Relaxed structures from a DFT study of interstitial F at the (103)[010] symmetric tilt grain boundary in C11b WSi2

They can include metastable forms and reference structures, such as a clean host or a free molecule. Learned potentials proposed many of the starting structures, and made any amorphous part.

A periodic cell (FSi140W70), relaxed in r2SCAN with the first 15 atoms held:
211
Lattice="8.029 -6.1993 0 8.029 6.1993 0 0 0 28.3494" pbc="T T T"
Si 8.029 -5.702 0
W 6.423 -3.681 0
W 9.635 -3.681 0
Si 4.817 -1.635 0
Si 8.029 -1.635 0
Si 11.241 -1.635 0
Si 3.212 0.497 0
Si 6.423 0.497 0
Si 9.635 0.497 0
Si 12.846 0.497 0
W 4.817 2.518 0
W 8.029 2.518 0
W 11.241 2.518 0
Si 6.423 4.564 0
Si 9.635 4.564 0
Si 8.029 -4.111 2.023
Si 3.213 -2.029 2.019
Si 6.424 -2.029 2.02
Si 9.635 -2.029 2.02
Si 12.846 -2.029 2.02
W 1.606 0.027 2.034
W 4.818 0.027 2.037
W 8.029 0.026 2.035
W 11.241 0.026 2.035
W 14.452 0.027 2.037
Si 3.212 2.088 2.024
Si 6.423 2.088 2.023
Si 9.635 2.088 2.022
Si 12.847 2.088 2.023
Si 8.029 4.17 2.019
W 4.818 -2.46 4.04
W 8.029 -2.46 4.042
W 11.241 -2.46 4.042
Si 3.212 -0.404 4.036
Si 6.425 -0.405 4.037
Si 9.635 -0.406 4.038
Si 12.846 -0.405 4.037
Si 8.03 1.678 4.05
Si 11.24 1.678 4.05
W 6.423 3.739 4.04
W 9.635 3.738 4.037
Si 8.029 5.796 4.036
Si 6.422 -4.52 4.05
Si 9.635 -4.519 4.051
Si 4.819 1.68 4.05
Si 6.423 -2.896 6.048
Si 9.635 -2.896 6.05
Si 4.817 3.303 6.049
Si 8.031 3.302 6.042
Si 11.239 3.302 6.042
W 8.029 -4.954 6.061
Si 1.606 -0.819 6.063
Si 4.82 -0.817 6.062
Si 8.029 -0.817 6.07
Si 11.241 -0.817 6.07
Si 14.449 -0.817 6.062
W 3.212 1.245 6.061
W 6.424 1.241 6.057
W 9.635 1.237 6.059
W 12.846 1.241 6.057
Si 4.803 -3.309 8.075
Si 8.023 -3.311 8.089
Si 11.246 -3.311 8.089
W 3.222 -1.251 8.054
W 6.419 -1.25 8.082
W 9.635 -1.26 8.086
W 12.85 -1.251 8.082
Si 1.605 0.807 8.063
Si 4.819 0.809 8.063
Si 8.028 0.802 8.071
Si 11.241 0.802 8.071
Si 14.45 0.809 8.063
Si 6.438 2.89 8.075
Si 9.635 2.878 8.084
W 8.018 4.948 8.054
Si 9.634 4.482 10.043
Si 8.038 -5.824 10.088
W 6.404 -3.732 10.088
W 9.634 -3.75 10.121
Si 4.806 -1.684 10.084
Si 8.031 -1.676 10.095
Si 11.237 -1.677 10.095
Si 3.201 0.375 10.087
Si 6.42 0.404 10.099
Si 9.634 0.397 10.107
Si 12.849 0.404 10.098
W 8.017 2.436 10.095
W 11.252 2.436 10.095
W 4.836 2.467 10.089
Si 6.433 4.515 10.084
W 1.607 -0.169 11.939
Si 7.918 -4.062 12.034
Si 3.319 2.134 12.035
Si 3.188 -2.105 12.11
Si 6.383 -2.043 12.137
Si 12.885 -2.045 12.137
W 4.763 -0.004 12.142
W 8.015 -0.018 12.111
W 11.255 -0.018 12.111
W 14.506 -0.005 12.141
Si 6.422 2.028 12.141
Si 9.634 2.022 12.131
Si 12.846 2.028 12.141
Si 8.052 4.094 12.11
Si 9.634 -2.095 12.173
F 9.618 -4.963 13.42
Si 6.462 -4.544 14.176
W 4.824 -2.509 14.179
W 7.981 -2.407 14.194
W 11.287 -2.409 14.194
Si 3.287 -0.542 14.212
Si 6.403 -0.429 14.191
Si 9.634 -0.425 14.178
Si 12.865 -0.429 14.19
Si 8.029 1.638 14.175
Si 11.241 1.638 14.175
Si 4.779 1.654 14.177
W 6.414 3.689 14.179
W 9.634 3.685 14.165
Si 7.949 5.654 14.213
Si 9.636 -4.115 14.814
Si 3.203 -2.073 16.222
Si 6.406 -2.043 16.23
Si 12.862 -2.043 16.23
W 1.607 0.018 16.244
Si 6.435 2.053 16.219
Si 9.634 2.051 16.212
Si 12.833 2.053 16.219
Si 8.037 4.126 16.222
Si 7.882 -4.136 16.307
Si 9.634 -1.974 16.276
W 4.826 -0.005 16.264
W 8.025 0.01 16.254
W 11.245 0.01 16.254
W 14.444 -0.005 16.262
Si 3.359 2.063 16.308
Si 8.032 -5.778 18.263
W 6.409 -3.708 18.27
W 9.634 -3.709 18.254
Si 4.812 -1.654 18.268
Si 8.019 -1.646 18.279
Si 11.249 -1.646 18.279
Si 3.208 0.421 18.263
Si 6.427 0.43 18.26
Si 9.634 0.436 18.254
Si 12.841 0.43 18.26
W 4.832 2.491 18.271
W 8.029 2.489 18.253
W 11.24 2.489 18.253
Si 6.427 4.545 18.268
Si 9.634 4.544 18.264
Si 4.804 -3.279 20.276
Si 8.031 -3.282 20.268
Si 11.238 -3.281 20.268
W 3.208 -1.219 20.275
W 6.42 -1.222 20.28
W 9.635 -1.219 20.277
W 12.849 -1.221 20.28
Si 1.605 0.843 20.287
Si 4.82 0.838 20.291
Si 8.03 0.838 20.286
Si 11.239 0.838 20.286
Si 14.449 0.838 20.291
Si 6.436 2.921 20.276
Si 9.635 2.917 20.264
W 8.032 4.981 20.275
W 8.028 -4.932 22.291
Si 6.422 -2.871 22.305
Si 9.634 -2.87 22.305
Si 1.606 -0.79 22.286
Si 4.816 -0.791 22.288
Si 8.028 -0.791 22.286
Si 11.24 -0.791 22.286
Si 14.453 -0.791 22.287
W 3.212 1.268 22.291
W 6.424 1.267 22.293
W 9.634 1.268 22.291
W 12.844 1.267 22.293
Si 4.817 3.328 22.305
Si 8.031 3.329 22.306
Si 11.238 3.329 22.306
Si 6.423 -4.501 24.301
Si 9.635 -4.501 24.301
W 4.816 -2.442 24.31
W 8.029 -2.442 24.309
W 11.24 -2.442 24.309
Si 3.211 -0.386 24.314
Si 6.423 -0.387 24.314
Si 9.634 -0.386 24.314
Si 12.846 -0.387 24.314
Si 4.818 1.698 24.301
Si 8.03 1.698 24.302
Si 11.24 1.698 24.302
W 6.424 3.757 24.31
W 9.634 3.758 24.31
Si 8.029 5.814 24.314
Si 8.029 -4.101 26.328
Si 3.212 -2.018 26.332
Si 6.423 -2.018 26.332
Si 9.635 -2.018 26.332
Si 12.846 -2.018 26.332
W 1.605 0.037 26.312
W 4.816 0.037 26.314
W 8.028 0.037 26.313
W 11.239 0.037 26.313
W 14.451 0.037 26.314
Si 3.211 2.098 26.328
Si 6.423 2.098 26.328
Si 9.635 2.098 26.328
Si 12.846 2.098 26.328
Si 8.029 4.182 26.332

A periodic cell (FSi140W70), relaxed in r2SCAN with the first 15 atoms held:
211
Lattice="8.029 -6.1993 0 8.029 6.1993 0 0 0 28.3494" pbc="T T T"
Si 8.029 -5.702 0
W 6.423 -3.681 0
W 9.635 -3.681 0
Si 4.817 -1.635 0
Si 8.029 -1.635 0
Si 11.241 -1.635 0
Si 3.212 0.497 0
Si 6.423 0.497 0
Si 9.635 0.497 0
Si 12.846 0.497 0
W 4.817 2.518 0
W 8.029 2.518 0
W 11.241 2.518 0
Si 6.423 4.564 0
Si 9.635 4.564 0
Si 8.03 -4.11 2.023
Si 3.213 -2.027 2.019
Si 6.424 -2.027 2.018
Si 9.636 -2.027 2.019
Si 12.847 -2.027 2.019
W 1.606 0.028 2.036
W 4.818 0.028 2.035
W 8.03 0.028 2.035
W 11.242 0.028 2.036
W 14.453 0.028 2.035
Si 3.212 2.089 2.023
Si 6.424 2.09 2.023
Si 9.636 2.09 2.023
Si 12.848 2.09 2.023
Si 8.03 4.173 2.019
Si 6.425 -4.517 4.049
Si 9.635 -4.516 4.049
W 4.819 -2.457 4.039
W 8.03 -2.457 4.038
W 11.242 -2.457 4.04
Si 3.213 -0.401 4.035
Si 6.424 -0.401 4.034
Si 9.636 -0.401 4.035
Si 12.848 -0.401 4.036
Si 4.818 1.683 4.048
Si 8.031 1.683 4.048
Si 11.243 1.683 4.049
W 6.424 3.743 4.039
W 9.636 3.742 4.039
Si 8.03 5.799 4.036
Si 6.425 -2.892 6.045
Si 9.635 -2.892 6.044
Si 4.819 3.309 6.044
Si 8.03 3.309 6.044
Si 11.243 3.307 6.044
W 8.03 -4.953 6.059
Si 1.608 -0.812 6.063
Si 4.819 -0.813 6.061
Si 8.03 -0.813 6.061
Si 11.241 -0.812 6.063
Si 14.454 -0.811 6.065
W 3.212 1.247 6.057
W 6.425 1.248 6.055
W 9.637 1.247 6.057
W 12.848 1.246 6.059
Si 4.821 -3.309 8.083
Si 8.029 -3.309 8.083
Si 11.241 -3.307 8.078
W 3.214 -1.248 8.067
W 6.425 -1.249 8.066
W 9.636 -1.248 8.067
W 12.848 -1.246 8.075
Si 1.605 0.81 8.064
Si 4.821 0.813 8.057
Si 8.028 0.813 8.057
Si 11.245 0.81 8.064
Si 14.454 0.812 8.067
Si 6.425 2.893 8.079
Si 9.638 2.893 8.078
W 8.031 4.954 8.075
Si 8.025 -5.81 10.106
W 6.425 -3.754 10.101
W 9.637 -3.745 10.092
Si 4.821 -1.686 10.073
Si 8.028 -1.686 10.073
Si 11.236 -1.685 10.074
Si 3.23 0.407 10.074
Si 6.425 0.398 10.083
Si 9.62 0.407 10.074
Si 12.853 0.389 10.106
W 4.821 2.466 10.083
W 8.03 2.466 10.083
W 11.242 2.454 10.092
Si 6.425 4.529 10.08
Si 9.642 4.515 10.074
Si 8.045 -4.163 12.113
Si 3.226 -2.087 12.104
Si 6.425 -2.066 12.11
Si 9.624 -2.086 12.104
Si 12.841 -2.124 12.104
W 1.62 -0.03 12.083
W 4.816 -0.031 12.073
W 8.034 -0.031 12.073
W 11.231 -0.03 12.083
W 14.454 -0.015 12.147
Si 3.21 2.014 12.116
Si 6.425 2.002 12.101
Si 9.64 2.013 12.116
Si 12.833 2.036 12.113
Si 8.038 4.076 12.105
Si 12.634 -0.537 14.033
Si 8.246 5.662 14.033
Si 6.425 -4.377 14.059
W 11.208 -2.543 14.142
Si 3.227 -0.473 14.141
Si 9.623 -0.472 14.141
Si 4.831 1.597 14.138
Si 8.019 1.597 14.138
W 6.425 3.592 14.102
W 9.671 3.656 14.142
Si 9.635 -4.554 14.163
W 4.809 -2.472 14.156
W 8.041 -2.472 14.156
Si 6.425 -0.458 14.15
Si 11.244 1.645 14.163
W 14.455 -0.081 15.515
Si 12.818 -2.122 16.095
Si 8.061 4.078 16.096
Si 7.925 -4.223 16.188
Si 3.219 -2.084 16.193
Si 6.425 -2.065 16.211
Si 9.63 -2.084 16.193
W 1.568 -0.015 16.221
W 4.798 -0.019 16.221
W 8.051 -0.018 16.222
W 11.282 -0.015 16.22
Si 3.195 2.025 16.192
Si 6.425 2.01 16.17
Si 9.655 2.025 16.192
Si 12.953 1.976 16.189
F 14.452 -0.505 17.552
W 9.671 -3.687 18.242
Si 4.805 -1.657 18.243
Si 8.044 -1.657 18.243
Si 11.293 -1.644 18.237
Si 3.208 0.409 18.227
Si 6.424 0.405 18.223
Si 9.641 0.409 18.227
W 4.82 2.47 18.22
W 8.029 2.47 18.22
W 11.207 2.512 18.242
Si 9.585 4.555 18.237
W 6.425 -3.674 18.278
Si 8.183 -5.646 18.359
Si 12.695 0.553 18.358
Si 6.425 4.302 18.506
Si 4.812 -3.274 20.268
Si 8.037 -3.274 20.268
Si 11.245 -3.283 20.251
W 3.205 -1.223 20.268
W 6.424 -1.228 20.266
W 9.644 -1.223 20.268
W 12.836 -1.217 20.299
Si 4.814 0.817 20.267
Si 8.035 0.817 20.267
Si 14.453 0.831 20.26
Si 1.644 0.851 20.314
Si 11.205 0.851 20.314
Si 6.425 2.846 20.349
Si 9.633 2.916 20.251
W 8.041 4.982 20.298
W 8.035 -4.933 22.293
Si 6.424 -2.877 22.3
Si 9.641 -2.872 22.304
Si 1.616 -0.792 22.295
Si 4.818 -0.801 22.277
Si 8.03 -0.801 22.277
Si 11.233 -0.792 22.295
Si 14.453 -0.783 22.297
W 3.223 1.266 22.292
W 6.424 1.255 22.293
W 9.626 1.265 22.292
W 12.842 1.266 22.292
Si 4.812 3.327 22.316
Si 8.036 3.327 22.317
Si 11.236 3.327 22.303
Si 6.424 -4.503 24.3
Si 9.636 -4.504 24.3
W 4.818 -2.445 24.307
W 8.03 -2.445 24.307
W 11.24 -2.444 24.311
Si 3.217 -0.388 24.315
Si 6.424 -0.394 24.316
Si 9.631 -0.388 24.316
Si 12.846 -0.387 24.316
Si 4.821 1.695 24.306
Si 8.027 1.695 24.306
Si 11.241 1.695 24.3
W 6.424 3.755 24.313
W 9.636 3.756 24.311
Si 8.031 5.813 24.316
Si 8.029 -4.102 26.328
Si 3.213 -2.019 26.333
Si 6.423 -2.021 26.332
Si 9.634 -2.019 26.333
Si 12.846 -2.018 26.334
W 1.607 0.036 26.312
W 4.818 0.035 26.312
W 8.028 0.035 26.313
W 11.239 0.036 26.312
W 14.452 0.036 26.312
Si 3.212 2.097 26.329
Si 6.423 2.097 26.33
Si 9.636 2.097 26.329
Si 12.847 2.097 26.327
Si 8.03 4.181 26.334

A periodic cell (FSi140W70), relaxed in r2SCAN with the first 15 atoms held:
211
Lattice="8.029 -6.1993 0 8.029 6.1993 0 0 0 28.3494" pbc="T T T"
Si 8.029 -5.702 0
W 6.423 -3.681 0
W 9.635 -3.681 0
Si 4.817 -1.635 0
Si 8.029 -1.635 0
Si 11.241 -1.635 0
Si 3.212 0.497 0
Si 6.423 0.497 0
Si 9.635 0.497 0
Si 12.846 0.497 0
W 4.817 2.518 0
W 8.029 2.518 0
W 11.241 2.518 0
Si 6.423 4.564 0
Si 9.635 4.564 0
Si 8.029 -4.103 2.023
Si 3.212 -2.021 2.02
Si 6.423 -2.02 2.019
Si 9.635 -2.02 2.019
Si 12.847 -2.02 2.02
W 1.605 0.036 2.035
W 4.816 0.036 2.035
W 8.028 0.036 2.033
W 11.24 0.036 2.036
W 14.451 0.036 2.034
Si 3.211 2.096 2.024
Si 6.423 2.097 2.023
Si 9.635 2.097 2.023
Si 12.847 2.096 2.023
Si 8.029 4.179 2.019
W 4.818 -2.444 4.039
W 8.029 -2.445 4.039
W 11.24 -2.444 4.039
Si 3.211 -0.389 4.037
Si 6.424 -0.389 4.037
Si 9.634 -0.389 4.037
Si 12.847 -0.389 4.037
W 6.423 3.755 4.038
W 9.635 3.755 4.038
Si 8.029 5.81 4.038
Si 6.423 -4.505 4.051
Si 9.635 -4.505 4.051
Si 4.818 1.695 4.051
Si 8.029 1.696 4.05
Si 11.24 1.695 4.051
Si 6.424 -2.875 6.048
Si 9.633 -2.875 6.048
Si 4.817 3.325 6.045
Si 11.241 3.326 6.045
W 8.029 -4.935 6.059
Si 1.604 -0.796 6.07
Si 4.819 -0.794 6.062
Si 8.029 -0.793 6.065
Si 11.239 -0.794 6.063
Si 14.453 -0.796 6.07
W 3.212 1.265 6.057
W 6.426 1.266 6.056
W 9.632 1.266 6.057
W 12.846 1.264 6.058
Si 8.029 3.33 6.05
Si 4.811 -3.281 8.08
Si 8.029 -3.287 8.086
Si 11.247 -3.281 8.08
W 3.221 -1.223 8.064
W 6.424 -1.221 8.07
W 9.634 -1.221 8.07
W 12.837 -1.223 8.065
Si 1.602 0.834 8.072
Si 4.823 0.837 8.063
Si 8.029 0.839 8.069
Si 11.234 0.837 8.063
Si 14.455 0.834 8.072
Si 6.422 2.92 8.087
Si 9.635 2.92 8.087
W 8.029 4.975 8.075
W 6.416 -3.703 10.084
W 9.641 -3.703 10.084
Si 4.826 -1.655 10.085
Si 11.231 -1.655 10.086
Si 8.028 -1.647 10.079
Si 3.23 0.428 10.075
Si 6.423 0.434 10.098
Si 9.634 0.434 10.098
Si 12.827 0.428 10.075
W 4.818 2.481 10.095
W 8.029 2.5 10.108
W 11.239 2.481 10.095
Si 6.402 4.56 10.083
Si 9.655 4.56 10.082
Si 8.029 -5.796 10.174
Si 8.028 -4.001 12.023
W 1.76 0.008 12.036
W 14.297 0.008 12.036
Si 3.222 -2.063 12.126
Si 12.835 -2.062 12.126
Si 6.406 -2.042 12.126
Si 9.651 -2.043 12.126
W 4.839 0.003 12.115
W 8.029 0.003 12.094
W 11.218 0.003 12.115
Si 3.237 2.07 12.123
Si 6.425 2.052 12.128
Si 9.632 2.052 12.128
Si 12.82 2.07 12.123
Si 8.029 4.132 12.118
F 8.03 -5.93 13.439
Si 6.311 -4.458 14.221
Si 9.747 -4.458 14.221
W 4.796 -2.472 14.182
W 8.029 -2.502 14.159
W 11.262 -2.472 14.182
Si 3.177 -0.454 14.157
Si 6.422 -0.468 14.165
Si 9.635 -0.468 14.165
Si 12.88 -0.454 14.157
Si 4.807 1.621 14.171
Si 8.029 1.623 14.162
Si 11.251 1.622 14.171
W 6.412 3.663 14.186
W 9.646 3.663 14.186
Si 8.028 5.424 14.673
Si 8.029 -4.187 16.188
Si 3.209 -2.088 16.219
Si 6.421 -2.077 16.209
Si 9.637 -2.077 16.209
Si 12.849 -2.087 16.22
W 4.797 -0.023 16.229
W 8.03 -0.033 16.224
W 11.262 -0.023 16.228
Si 3.226 2.041 16.239
Si 6.405 1.998 16.209
Si 9.652 1.999 16.209
Si 12.832 2.042 16.239
W 1.622 -0.028 16.309
W 14.437 -0.028 16.309
Si 8.029 3.975 16.387
W 6.422 -3.738 18.242
W 9.636 -3.738 18.243
Si 8.029 -1.688 18.25
Si 6.418 0.389 18.243
Si 9.639 0.389 18.242
Si 8.029 -5.8 18.267
Si 4.818 -1.685 18.257
Si 11.24 -1.685 18.257
Si 3.229 0.405 18.266
Si 12.83 0.405 18.266
W 8.029 2.427 18.273
W 4.823 2.456 18.254
W 11.235 2.456 18.254
Si 6.406 4.519 18.293
Si 9.652 4.519 18.293
Si 4.818 -3.31 20.259
Si 8.029 -3.308 20.256
Si 11.241 -3.31 20.259
W 6.423 -1.252 20.269
W 9.635 -1.252 20.27
W 3.217 -1.248 20.28
W 12.841 -1.248 20.28
Si 1.607 0.814 20.284
Si 4.823 0.811 20.285
Si 8.029 0.797 20.289
Si 11.235 0.811 20.285
Si 14.451 0.814 20.284
Si 6.423 2.886 20.272
Si 9.635 2.886 20.272
W 8.029 4.949 20.285
W 8.029 -4.954 22.287
Si 6.423 -2.894 22.299
Si 9.635 -2.894 22.299
Si 1.608 -0.813 22.285
Si 4.821 -0.814 22.284
Si 8.029 -0.817 22.282
Si 11.238 -0.815 22.284
Si 14.45 -0.813 22.285
W 3.213 1.245 22.289
W 6.423 1.244 22.293
W 9.635 1.244 22.293
W 12.845 1.245 22.289
Si 4.816 3.306 22.304
Si 8.029 3.305 22.306
Si 11.242 3.306 22.304
Si 6.423 -4.518 24.298
Si 9.635 -4.518 24.298
W 4.818 -2.459 24.308
W 8.029 -2.459 24.307
W 11.24 -2.459 24.308
Si 3.212 -0.402 24.313
Si 6.424 -0.403 24.313
Si 9.634 -0.403 24.313
Si 12.846 -0.402 24.313
Si 4.818 1.682 24.3
Si 8.029 1.682 24.302
Si 11.241 1.681 24.3
W 6.423 3.741 24.309
W 9.635 3.741 24.309
Si 8.029 5.798 24.313
Si 8.029 -4.11 26.326
Si 3.213 -2.028 26.331
Si 6.424 -2.028 26.33
Si 9.635 -2.028 26.33
Si 12.846 -2.028 26.331
W 1.605 0.027 26.313
W 4.817 0.028 26.314
W 8.029 0.028 26.313
W 11.24 0.028 26.314
W 14.452 0.028 26.313
Si 3.211 2.09 26.327
Si 6.423 2.09 26.328
Si 9.635 2.09 26.328
Si 12.847 2.089 26.327
Si 8.029 4.172 26.331

A periodic cell (FSi140W70), relaxed in r2SCAN with the first 15 atoms held:
211
Lattice="8.029 -6.1993 0 8.029 6.1993 0 0 0 28.3494" pbc="T T T"
Si 8.029 -5.702 0
W 6.423 -3.681 0
W 9.635 -3.681 0
Si 4.817 -1.635 0
Si 8.029 -1.635 0
Si 11.241 -1.635 0
Si 3.212 0.497 0
Si 6.423 0.497 0
Si 9.635 0.497 0
Si 12.846 0.497 0
W 4.817 2.518 0
W 8.029 2.518 0
W 11.241 2.518 0
Si 6.423 4.564 0
Si 9.635 4.564 0
Si 8.028 -4.111 2.018
Si 3.211 -2.031 2.016
Si 6.421 -2.03 2.016
Si 9.635 -2.029 2.016
Si 12.848 -2.03 2.016
W 1.605 0.026 2.024
W 4.819 0.027 2.029
W 8.029 0.027 2.031
W 11.239 0.027 2.031
W 14.449 0.027 2.028
Si 3.212 2.089 2.018
Si 6.424 2.088 2.019
Si 9.635 2.087 2.022
Si 12.845 2.088 2.02
Si 8.03 4.168 2.016
Si 6.42 -4.521 4.039
Si 9.635 -4.522 4.039
W 4.816 -2.461 4.031
W 8.027 -2.457 4.032
W 11.241 -2.457 4.032
Si 3.21 -0.407 4.025
Si 6.423 -0.405 4.032
Si 9.634 -0.403 4.033
Si 12.846 -0.405 4.032
Si 4.82 1.679 4.039
Si 8.029 1.68 4.048
Si 11.241 1.68 4.048
W 6.424 3.738 4.031
W 9.634 3.734 4.034
Si 8.03 5.793 4.025
W 8.015 -4.956 6.021
Si 6.419 -2.894 6.035
Si 9.634 -2.895 6.031
Si 4.804 -0.813 6.05
Si 14.465 -0.813 6.05
W 3.224 1.243 6.021
Si 4.821 3.306 6.035
Si 8.027 3.302 6.047
Si 11.241 3.302 6.047
Si 1.605 -0.82 6.055
Si 8.025 -0.815 6.062
Si 11.244 -0.815 6.062
W 6.421 1.245 6.056
W 9.634 1.241 6.059
W 12.847 1.245 6.056
Si 1.605 0.777 8.017
Si 4.825 -3.305 8.086
Si 8.039 -3.332 8.053
Si 11.229 -3.332 8.053
W 3.221 -1.262 8.066
W 6.407 -1.238 8.054
W 9.634 -1.241 8.073
W 12.862 -1.238 8.054
Si 4.809 0.811 8.057
Si 8.03 0.823 8.067
Si 11.237 0.822 8.067
Si 14.459 0.812 8.057
Si 6.414 2.894 8.086
Si 9.634 2.896 8.089
W 8.018 4.938 8.066
W 9.634 -3.848 9.885
Si 7.935 -1.604 10.006
Si 11.332 -1.603 10.005
Si 8.038 -5.788 10.084
W 6.451 -3.725 10.115
Si 4.815 -1.674 10.099
Si 3.199 0.411 10.084
Si 6.393 0.429 10.092
Si 9.634 0.391 10.117
Si 12.875 0.429 10.092
W 4.788 2.474 10.115
W 8.022 2.481 10.102
W 11.246 2.481 10.101
Si 6.422 4.525 10.099
Si 9.633 4.527 10.095
F 9.634 -2.743 11.561
Si 3.217 -2.06 12.149
W 1.604 0.041 12.114
W 4.828 -0.029 12.117
W 14.439 -0.029 12.117
W 7.967 0.068 12.071
W 11.3 0.068 12.07
Si 6.404 2.083 12.143
Si 9.633 2.069 12.137
Si 12.863 2.083 12.143
Si 8.021 4.139 12.149
Si 6.48 -2.06 12.153
Si 12.787 -2.06 12.153
Si 7.893 -4.252 12.258
Si 3.344 1.947 12.258
Si 9.633 -1.58 12.661
Si 6.387 -4.534 14.235
Si 9.633 -4.499 14.181
W 4.82 -2.476 14.195
Si 3.203 -0.449 14.192
Si 6.401 -0.429 14.2
Si 12.866 -0.428 14.2
Si 4.851 1.665 14.235
Si 8.023 1.657 14.184
Si 11.243 1.657 14.184
W 6.417 3.724 14.195
W 9.633 3.73 14.186
Si 8.035 5.75 14.192
W 7.997 -2.45 14.273
W 11.27 -2.45 14.273
Si 9.633 -0.238 14.491
Si 3.212 -2.047 16.228
Si 6.427 2.071 16.25
Si 12.84 2.071 16.25
Si 8.026 4.153 16.228
Si 8.03 -4.133 16.251
Si 6.412 -2.036 16.256
Si 9.633 -2.038 16.29
Si 12.856 -2.035 16.256
W 1.605 0.02 16.253
W 4.809 0.016 16.26
W 8.012 0.026 16.332
W 11.256 0.026 16.332
W 14.459 0.016 16.26
Si 3.207 2.067 16.251
Si 9.633 2.078 16.258
Si 8.032 -5.763 18.263
W 6.422 -3.703 18.275
W 9.634 -3.701 18.278
Si 4.81 -1.647 18.278
Si 8.021 -1.644 18.3
Si 11.246 -1.644 18.3
Si 3.207 0.437 18.263
Si 6.401 0.441 18.288
Si 9.634 0.436 18.297
Si 12.867 0.442 18.288
W 4.816 2.497 18.275
W 8.026 2.497 18.273
W 11.242 2.497 18.273
Si 6.428 4.552 18.278
Si 9.633 4.553 18.268
Si 4.816 -3.277 20.279
Si 8.027 -3.277 20.282
Si 11.241 -3.277 20.282
W 3.209 -1.216 20.289
W 6.415 -1.216 20.299
W 9.634 -1.216 20.303
W 12.853 -1.216 20.299
Si 1.605 0.842 20.295
Si 4.811 0.844 20.299
Si 8.026 0.843 20.301
Si 11.242 0.843 20.301
Si 14.457 0.844 20.299
Si 6.423 2.923 20.279
Si 9.634 2.923 20.276
W 8.031 4.984 20.289
W 8.029 -4.929 22.305
Si 6.421 -2.868 22.315
Si 9.634 -2.869 22.316
Si 1.605 -0.789 22.294
Si 4.813 -0.789 22.297
Si 8.026 -0.788 22.298
Si 11.242 -0.788 22.298
Si 14.455 -0.789 22.297
W 3.21 1.27 22.305
W 6.421 1.271 22.305
W 9.634 1.271 22.304
W 12.847 1.271 22.305
Si 4.817 3.331 22.315
Si 8.029 3.331 22.312
Si 11.239 3.331 22.312
Si 6.424 -4.5 24.308
Si 9.634 -4.5 24.309
W 4.816 -2.441 24.319
W 8.028 -2.44 24.32
W 11.24 -2.44 24.32
Si 3.21 -0.386 24.32
Si 6.422 -0.385 24.321
Si 9.634 -0.385 24.321
Si 12.847 -0.386 24.321
Si 4.816 1.699 24.308
Si 8.028 1.699 24.308
Si 11.241 1.699 24.308
W 6.423 3.759 24.319
W 9.634 3.758 24.318
Si 8.029 5.814 24.32
Si 8.029 -4.1 26.331
Si 3.211 -2.018 26.335
Si 6.423 -2.018 26.336
Si 9.635 -2.018 26.336
Si 12.847 -2.018 26.336
W 1.605 0.038 26.318
W 4.816 0.038 26.32
W 8.028 0.038 26.32
W 11.24 0.038 26.32
W 14.452 0.038 26.32
Si 3.211 2.099 26.331
Si 6.423 2.099 26.331
Si 9.635 2.099 26.331
Si 12.846 2.099 26.331
Si 8.03 4.181 26.336
